Relaxed structures: P63/mmc Zr(10-10) on P63/mmc Hf(10-10)

1 cell of Zr(10-10) on 1 of Hf(10-10), with [1-210] along [1-210]; the film is strained by −1.7% and −2.3% in the plane and +2.0% along its normal. The learned potential PET-MAD placed the film on the substrate, for up to three pairs of terminations. DFT then relaxed up to 6 Å on each side of the interface, with the rest of the substrate held and the rest of the film rigid, and the same atoms of each slab alone.

The interface (Hf10Zr10), relaxed in r2SCAN+rVV10:
20
Lattice="3.1827 0 0 0 5.022 0 0 0 40.32" pbc="T T F"
Hf 3.165 3.772 7.147
Hf 1.576 1.257 8.038
Hf 1.582 3.771 9.817
Hf 3.175 1.257 10.762
Hf 0 3.767 12.588
Hf 1.591 1.256 13.507
Hf 1.597 3.764 15.354
Hf 0.006 1.252 16.281
Hf 0.016 3.76 18.099
Hf 1.604 1.248 19.03
Zr 1.618 3.756 20.873
Zr 0.023 1.244 21.867
Zr 0.034 3.753 23.723
Zr 1.622 1.241 24.737
Zr 1.63 3.749 26.574
Zr 0.038 1.239 27.604
Zr 0.033 3.753 29.404
Zr 1.623 1.243 30.445
Zr 1.622 3.751 32.2
Zr 0.028 1.242 33.218

The strained slab of P63/mmc Zr(10-10) alone (Zr10), relaxed in r2SCAN+rVV10:
10
Lattice="3.1827 0 0 0 5.022 0 0 0 25.6" pbc="T T F"
Zr 1.645 3.746 6.658
Zr 0.054 1.235 7.649
Zr 0.055 3.744 9.439
Zr 1.647 1.232 10.501
Zr 1.649 3.742 12.29
Zr 0.057 1.231 13.32
Zr 0.052 3.745 15.12
Zr 1.641 1.235 16.161
Zr 1.641 3.743 17.916
Zr 0.047 1.234 18.934
